Relaxed structures: Pm-3m YPt3(111) on Pm-3m LaCd(111)

1 cell of YPt3(111) on 1 of LaCd(111), with [01-1] along [10-1]; the film is strained by −4.5% and −4.5% in the plane and +3.6% along its normal. The learned potential PET-MAD placed the film on the substrate, for up to three pairs of terminations. DFT then relaxed up to 6 Å on each side of the interface, with the rest of the substrate held and the rest of the film rigid, and the same atoms of each slab alone.

The interface (6 Cd, 6 La, 15 Pt and 5 Y atoms), relaxed in r2SCAN+rVV10:
32
Lattice="5.5229 0 0 -2.7614 4.7829 0 0 0 38.4" pbc="T T F"
La 2.759 4.775 7.08
Cd -0.001 3.183 8.076
La 2.762 1.592 9.162
Cd 5.52 0 10.277
La -0.007 3.186 11.43
Cd 2.761 1.594 12.531
La 0 0 13.658
Cd 0.006 3.19 14.885
La 2.757 1.605 15.781
Cd 5.508 0.02 17.105
La 0.011 3.199 18.596
Cd 2.778 1.602 18.942
Y 0.006 0.015 20.965
Pt -1.358 2.416 21.181
Pt 1.375 2.413 21.177
Pt 0.006 4.778 21.181
Pt 0.011 1.595 23.57
Y 2.771 1.606 23.636
Pt -1.38 4.003 23.572
Pt 1.401 4.002 23.57
Pt 1.383 0.814 26.035
Pt 4.144 0.814 26.035
Y 0.002 3.205 26.035
Pt 2.763 3.205 26.035
Y 0 0.018 28.436
Pt 2.76 0.036 28.479
Pt 1.396 2.401 28.478
Pt 4.127 2.401 28.478
Pt -0.003 1.606 30.84
Pt -1.392 4.008 30.838
Pt 1.386 4.007 30.839
Y 2.757 1.61 31.358

The slab of Pm-3m LaCd(111) alone (6 Cd and 6 La atoms), relaxed in r2SCAN+rVV10:
12
Lattice="5.5229 0 0 -2.7614 4.7829 0 0 0 25.6" pbc="T T F"
La 2.759 4.775 6.862
Cd -0.001 3.183 7.859
La 2.762 1.592 8.944
Cd 5.52 0 10.06
La -0.007 3.186 11.213
Cd 2.761 1.594 12.313
La 0 0 13.441
Cd 0.006 3.194 14.578
La 2.77 1.597 15.601
Cd 0.015 0.005 16.99
La 0.018 3.196 17.888
Cd 2.782 1.602 18.738

The strained slab of Pm-3m YPt3(111) alone (15 Pt and 5 Y atoms), relaxed in r2SCAN+rVV10:
20
Lattice="5.5229 0 0 -2.7614 4.7829 0 0 0 24" pbc="T T F"
Y -0.007 0.021 6.785
Pt 2.753 0.035 7.198
Pt 1.383 2.407 7.192
Pt 4.122 2.406 7.198
Pt -0.002 1.595 9.544
Pt -1.392 4.009 9.537
Pt 1.393 4.012 9.544
Y 2.759 1.612 9.585
Pt 1.389 0.808 11.999
Pt 4.15 0.808 11.999
Y 0.008 3.2 11.999
Pt 2.769 3.2 11.999
Y 0.006 0.012 14.4
Pt 2.766 0.03 14.443
Pt 1.402 2.396 14.443
Pt 4.133 2.395 14.443
Pt 0.003 1.6 16.805
Pt -1.386 4.003 16.802
Pt 1.392 4.001 16.803
Y 2.764 1.604 17.323

The interface (6 Cd, 6 La, 15 Pt and 5 Y atoms), relaxed in r2SCAN+rVV10:
32
Lattice="5.5229 0 0 -2.7614 4.7829 0 0 0 38.4" pbc="T T F"
Cd 0.004 3.183 7.093
La 2.76 1.587 7.972
Cd 2.758 4.779 8.879
La -0.006 3.186 10.231
Cd 2.758 1.596 11.284
La 0 0 12.399
Cd 0 3.189 13.527
La 2.761 1.598 14.926
Cd 0.005 0.001 15.553
La 0.008 3.189 16.803
La 0.008 0.007 18.811
Cd 2.767 1.602 18.793
Y 0.023 3.189 21.084
Pt 1.401 0.795 21.208
Pt 4.164 0.798 21.209
Pt 2.785 3.192 21.208
Pt 0.024 1.602 23.613
Pt -1.35 3.982 23.616
Pt 1.398 3.982 23.613
Y 2.786 1.594 23.679
Pt -1.352 2.389 26.077
Pt 1.409 2.389 26.077
Y -2.733 4.781 26.077
Pt 0.029 4.781 26.077
Pt 1.424 0.808 28.52
Pt 4.156 0.806 28.52
Y 0.029 3.189 28.477
Pt 2.79 3.172 28.52
Pt 0.027 1.607 30.879
Pt -1.347 3.983 30.881
Pt 1.402 3.985 30.882
Y 2.786 1.597 31.4

The slab of Pm-3m LaCd(111) alone (6 Cd and 6 La atoms), relaxed in r2SCAN+rVV10:
12
Lattice="5.5229 0 0 -2.7614 4.7829 0 0 0 25.6" pbc="T T F"
Cd 0.004 3.183 6.858
La 2.76 1.587 7.738
Cd 2.758 4.779 8.645
La -0.006 3.186 9.996
Cd 2.758 1.596 11.05
La 0 0 12.165
Cd 0 3.189 13.292
La 2.773 1.592 14.453
Cd -2.743 4.777 15.531
La 0.007 3.192 16.656
Cd 2.721 1.629 17.835
La 5.48 0.035 18.757
